Relaxed structures from a DFT study of TiF adsorbed on Si/Ti-terminated C54-TiSi2(131) (axes a < b < c)

They can include metastable forms and reference structures, such as a clean host or a free molecule. Learned potentials proposed many of the starting structures, and made any amorphous part.

A slab (FSi48Ti25), relaxed in rev-vdW-DF2 with the first 36 atoms held:
74
Lattice="11.2998 0 0 -0.3276 9.7828 0 0 0 25" pbc="T T F"
Ti 2.534 0.134 6.02
Si -0.004 1.211 6
Si 8.731 2.317 6.04
Ti 6.192 3.394 6.02
Si 3.653 4.472 6
Si 1.088 5.578 6.04
Ti 9.849 6.655 6.02
Si 7.311 7.733 6
Si 4.746 8.839 6.04
Si 6.667 0.95 6.575
Si 4.103 2.057 6.615
Ti 1.564 3.134 6.596
Si 10.325 4.211 6.575
Si 7.76 5.317 6.615
Ti 5.221 6.395 6.596
Si 2.682 7.472 6.575
Si 0.117 8.578 6.615
Ti 8.879 9.656 6.596
Si 4.083 0.167 8.302
Si 1.518 1.274 8.342
Ti 10.279 2.351 8.322
Si 7.74 3.428 8.302
Si 5.175 4.535 8.342
Ti 2.636 5.612 8.322
Si 0.098 6.689 8.302
Si 8.832 7.796 8.342
Ti 6.294 8.873 8.322
Si 8.189 1.013 8.918
Ti 5.651 2.09 8.898
Si 3.112 3.168 8.878
Si 0.547 4.274 8.918
Ti 9.308 5.351 8.898
Si 6.769 6.428 8.878
Si 4.204 7.535 8.918
Ti 1.666 8.612 8.898
Si 10.427 9.69 8.878
Si 0.509 2.402 10.628
Ti 6.731 4.547 10.634
Si 4.174 5.667 10.594
Si 7.814 8.895 10.629
Si 5.579 0.263 10.691
Ti 3.033 1.348 10.69
Si 9.265 3.504 10.679
Si 1.61 6.784 10.686
Ti 10.354 7.843 10.672
Ti 9.724 1.03 11.193
Si 7.222 2.107 11.209
Ti 2.097 4.315 11.226
Si 10.891 5.392 11.162
Si 3.208 8.695 11.183
Si 0.934 0.01 11.25
Si 4.621 3.27 11.254
Si 8.253 6.511 11.297
Ti 5.726 7.588 11.318
Si 5.668 5.523 12.763
Ti 7.107 0.222 12.92
Ti 10.78 3.541 12.9
Si 8.344 4.51 12.896
Ti 3.157 6.798 12.878
Si 0.679 7.831 12.899
Si 4.617 1.373 12.96
Si 1.988 2.52 12.987
Si 9.313 8.997 12.969
Ti 2.464 0.06 13.437
Ti 9.905 6.483 13.423
Si 11.235 1.062 13.461
Si 8.748 2.052 13.52
Ti 6.234 3.223 13.484
Si 1.086 5.398 13.483
Si 4.519 8.835 13.525
Si 3.656 4.349 13.638
Si 7.512 7.527 13.562
Ti 5.418 6.906 14.784
F 5.294 6.424 16.511

A slab (FSi48Ti25, net moment 1 μB), relaxed in rev-vdW-DF2 with the first 36 atoms held:
74
Lattice="11.2998 0 0 -0.3276 9.7828 0 0 0 25" pbc="T T F"
Ti 2.534 0.134 6.02
Si -0.004 1.211 6
Si 8.731 2.317 6.04
Ti 6.192 3.394 6.02
Si 3.653 4.472 6
Si 1.088 5.578 6.04
Ti 9.849 6.655 6.02
Si 7.311 7.733 6
Si 4.746 8.839 6.04
Si 6.667 0.95 6.575
Si 4.103 2.057 6.615
Ti 1.564 3.134 6.596
Si 10.325 4.211 6.575
Si 7.76 5.317 6.615
Ti 5.221 6.395 6.596
Si 2.682 7.472 6.575
Si 0.117 8.578 6.615
Ti 8.879 9.656 6.596
Si 4.083 0.167 8.302
Si 1.518 1.274 8.342
Ti 10.279 2.351 8.322
Si 7.74 3.428 8.302
Si 5.175 4.535 8.342
Ti 2.636 5.612 8.322
Si 0.098 6.689 8.302
Si 8.832 7.796 8.342
Ti 6.294 8.873 8.322
Si 8.189 1.013 8.918
Ti 5.651 2.09 8.898
Si 3.112 3.168 8.878
Si 0.547 4.274 8.918
Ti 9.308 5.351 8.898
Si 6.769 6.428 8.878
Si 4.204 7.535 8.918
Ti 1.666 8.612 8.898
Si 10.427 9.69 8.878
Si 0.521 2.38 10.615
Si 9.282 3.488 10.629
Si 4.153 5.663 10.613
Si 7.825 8.908 10.625
Si 5.59 0.264 10.685
Ti 3.046 1.329 10.678
Ti 6.692 4.603 10.696
Si 1.593 6.783 10.687
Ti 10.355 7.844 10.678
Ti 9.73 1.031 11.201
Si 7.228 2.16 11.211
Ti 2.073 4.308 11.216
Si 10.871 5.392 11.182
Ti 5.745 7.569 11.229
Si 3.236 8.666 11.174
Si 4.596 3.272 11.286
Si 8.271 6.513 11.28
Si 0.623 9.778 11.274
Si 8.38 4.463 12.829
Ti 7.127 0.269 12.883
Si 4.676 1.302 12.909
Ti 10.792 3.509 12.883
Ti 3.125 6.8 12.886
Si 0.675 7.803 12.915
Si 1.98 2.465 12.974
Si 5.59 5.766 13.028
Si 9.293 8.992 12.985
Ti 2.545 0.003 13.446
Si -0.032 1.028 13.479
Si 3.57 4.332 13.481
Si 1.068 5.372 13.53
Ti 9.819 6.485 13.488
Si 4.711 8.647 13.48
Si 8.802 2.027 13.552
Ti 6.194 3.3 13.586
Si 7.326 7.694 13.724
Ti 7.397 5.441 14.874
F 6.548 3.788 15.524

A slab (FSi48Ti25), relaxed in rev-vdW-DF2 with the first 36 atoms held:
74
Lattice="11.2998 0 0 -0.3276 9.7828 0 0 0 25" pbc="T T F"
Ti 2.534 0.134 6.02
Si -0.004 1.211 6
Si 8.731 2.317 6.04
Ti 6.192 3.394 6.02
Si 3.653 4.472 6
Si 1.088 5.578 6.04
Ti 9.849 6.655 6.02
Si 7.311 7.733 6
Si 4.746 8.839 6.04
Si 6.667 0.95 6.575
Si 4.103 2.057 6.615
Ti 1.564 3.134 6.596
Si 10.325 4.211 6.575
Si 7.76 5.317 6.615
Ti 5.221 6.395 6.596
Si 2.682 7.472 6.575
Si 0.117 8.578 6.615
Ti 8.879 9.656 6.596
Si 4.083 0.167 8.302
Si 1.518 1.274 8.342
Ti 10.279 2.351 8.322
Si 7.74 3.428 8.302
Si 5.175 4.535 8.342
Ti 2.636 5.612 8.322
Si 0.098 6.689 8.302
Si 8.832 7.796 8.342
Ti 6.294 8.873 8.322
Si 8.189 1.013 8.918
Ti 5.651 2.09 8.898
Si 3.112 3.168 8.878
Si 0.547 4.274 8.918
Ti 9.308 5.351 8.898
Si 6.769 6.428 8.878
Si 4.204 7.535 8.918
Ti 1.666 8.612 8.898
Si 10.427 9.69 8.878
Si 0.499 2.373 10.629
Si 4.166 5.663 10.629
Ti 10.388 7.808 10.635
Si 7.832 8.928 10.595
Si 5.595 0.263 10.686
Ti 3.04 1.32 10.673
Si 9.236 3.524 10.691
Ti 6.69 4.609 10.691
Si 1.622 6.765 10.679
Si 7.193 2.173 11.183
Ti 2.082 4.291 11.194
Si 10.879 5.369 11.209
Ti 5.755 7.576 11.223
Si 3.25 8.652 11.162
Ti 9.71 1.066 11.319
Si 4.591 3.271 11.251
Si 8.279 6.531 11.253
Si 0.61 9.773 11.297
Si 9.327 8.785 12.765
Ti 7.141 0.276 12.878
Si 4.665 1.308 12.898
Ti 10.764 3.483 12.92
Ti 3.138 6.802 12.9
Si 0.702 7.771 12.897
Si 1.998 2.474 12.969
Si 8.275 4.634 12.959
Si 5.642 5.782 12.987
Ti 6.121 3.321 13.437
Ti 2.264 9.743 13.423
Si 8.504 2.313 13.525
Si 3.592 4.322 13.461
Si 1.106 5.312 13.52
Ti 9.892 6.483 13.485
Si 4.747 8.656 13.484
Si 0.197 1.006 13.565
Si 7.31 7.607 13.631
Ti 9.4 0.384 14.785
F 8.936 9.672 16.507

A slab (FSi48Ti25, net moment 1.2 μB), relaxed in rev-vdW-DF2 with the first 36 atoms held:
74
Lattice="11.2998 0 0 -0.3276 9.7828 0 0 0 25" pbc="T T F"
Ti 2.534 0.134 6.02
Si -0.004 1.211 6
Si 8.731 2.317 6.04
Ti 6.192 3.394 6.02
Si 3.653 4.472 6
Si 1.088 5.578 6.04
Ti 9.849 6.655 6.02
Si 7.311 7.733 6
Si 4.746 8.839 6.04
Si 6.667 0.95 6.575
Si 4.103 2.057 6.615
Ti 1.564 3.134 6.596
Si 10.325 4.211 6.575
Si 7.76 5.317 6.615
Ti 5.221 6.395 6.596
Si 2.682 7.472 6.575
Si 0.117 8.578 6.615
Ti 8.879 9.656 6.596
Si 4.083 0.167 8.302
Si 1.518 1.274 8.342
Ti 10.279 2.351 8.322
Si 7.74 3.428 8.302
Si 5.175 4.535 8.342
Ti 2.636 5.612 8.322
Si 0.098 6.689 8.302
Si 8.832 7.796 8.342
Ti 6.294 8.873 8.322
Si 8.189 1.013 8.918
Ti 5.651 2.09 8.898
Si 3.112 3.168 8.878
Si 0.547 4.274 8.918
Ti 9.308 5.351 8.898
Si 6.769 6.428 8.878
Si 4.204 7.535 8.918
Ti 1.666 8.612 8.898
Si 10.427 9.69 8.878
Si 5.626 0.225 10.628
Si 0.5 2.396 10.617
Si 4.17 5.65 10.627
Si 7.833 8.895 10.608
Ti 3.043 1.341 10.689
Si 9.247 3.515 10.68
Ti 6.707 4.585 10.665
Si 1.607 6.788 10.693
Ti 10.359 7.85 10.681
Ti 9.721 1.036 11.204
Si 7.222 2.136 11.193
Ti 2.085 4.306 11.227
Si 10.881 5.403 11.174
Ti 5.741 7.554 11.231
Si 3.245 8.684 11.198
Si 0.948 0.007 11.279
Si 4.626 3.256 11.284
Si 8.261 6.517 11.281
Si 4.721 1.233 12.83
Ti 7.142 0.237 12.862
Ti 10.767 3.529 12.89
Si 8.322 4.515 12.871
Ti 3.142 6.816 12.896
Si 0.684 7.828 12.947
Si 1.947 2.492 13.04
Si 5.639 5.705 12.998
Si 9.286 8.983 12.969
Ti 9.848 6.516 13.448
Ti 2.56 0.059 13.483
Si 11.24 1.048 13.486
Si 8.745 2.06 13.516
Si 1.031 5.409 13.485
Si 7.284 7.544 13.491
Ti 6.189 3.213 13.603
Si 3.555 4.401 13.57
Si 4.775 8.629 13.587
Ti 3.866 2.319 14.916
F 5.671 2.816 15.522

A slab (FSi48Ti25), relaxed in rev-vdW-DF2 with the first 36 atoms held:
74
Lattice="11.2998 0 0 -0.3276 9.7828 0 0 0 25" pbc="T T F"
Ti 2.534 0.134 6.02
Si -0.004 1.211 6
Si 8.731 2.317 6.04
Ti 6.192 3.394 6.02
Si 3.653 4.472 6
Si 1.088 5.578 6.04
Ti 9.849 6.655 6.02
Si 7.311 7.733 6
Si 4.746 8.839 6.04
Si 6.667 0.95 6.575
Si 4.103 2.057 6.615
Ti 1.564 3.134 6.596
Si 10.325 4.211 6.575
Si 7.76 5.317 6.615
Ti 5.221 6.395 6.596
Si 2.682 7.472 6.575
Si 0.117 8.578 6.615
Ti 8.879 9.656 6.596
Si 4.083 0.167 8.302
Si 1.518 1.274 8.342
Ti 10.279 2.351 8.322
Si 7.74 3.428 8.302
Si 5.175 4.535 8.342
Ti 2.636 5.612 8.322
Si 0.098 6.689 8.302
Si 8.832 7.796 8.342
Ti 6.294 8.873 8.322
Si 8.189 1.013 8.918
Ti 5.651 2.09 8.898
Si 3.112 3.168 8.878
Si 0.547 4.274 8.918
Ti 9.308 5.351 8.898
Si 6.769 6.428 8.878
Si 4.204 7.535 8.918
Ti 1.666 8.612 8.898
Si 10.427 9.69 8.878
Si 0.466 2.397 10.525
Ti 3.099 1.265 10.565
Si 4.156 5.648 10.616
Si 7.835 8.912 10.634
Si 5.62 0.233 10.672
Si 9.24 3.535 10.7
Ti 6.68 4.593 10.71
Si 1.604 6.798 10.704
Ti 10.36 7.859 10.713
Si 7.225 2.141 11.181
Ti 2.066 4.332 11.213
Si 10.877 5.42 11.198
Ti 5.747 7.54 11.219
Si 3.254 8.646 11.22
Ti 9.732 1.048 11.271
Si 4.56 3.264 11.311
Si 8.265 6.518 11.282
Si 0.656 9.768 11.297
Si 1.95 2.225 12.508
Si 4.696 1.238 12.833
Ti 7.129 0.259 12.896
Ti 10.807 3.513 12.875
Ti 3.138 6.781 12.9
Si 8.314 4.569 12.966
Si 5.577 5.719 13.022
Si 0.715 7.831 13.001
Si 9.318 8.978 13.028
Ti 6.18 3.245 13.437
Si 8.653 2.176 13.496
Ti 9.871 6.524 13.467
Si 7.269 7.543 13.491
Ti 2.572 0.072 13.634
Si 11.176 1.085 13.624
Si 3.541 4.23 13.58
Si 1.111 5.293 13.609
Si 4.788 8.575 13.552
Ti 1.657 2.627 14.757
F 2.581 1 15.446
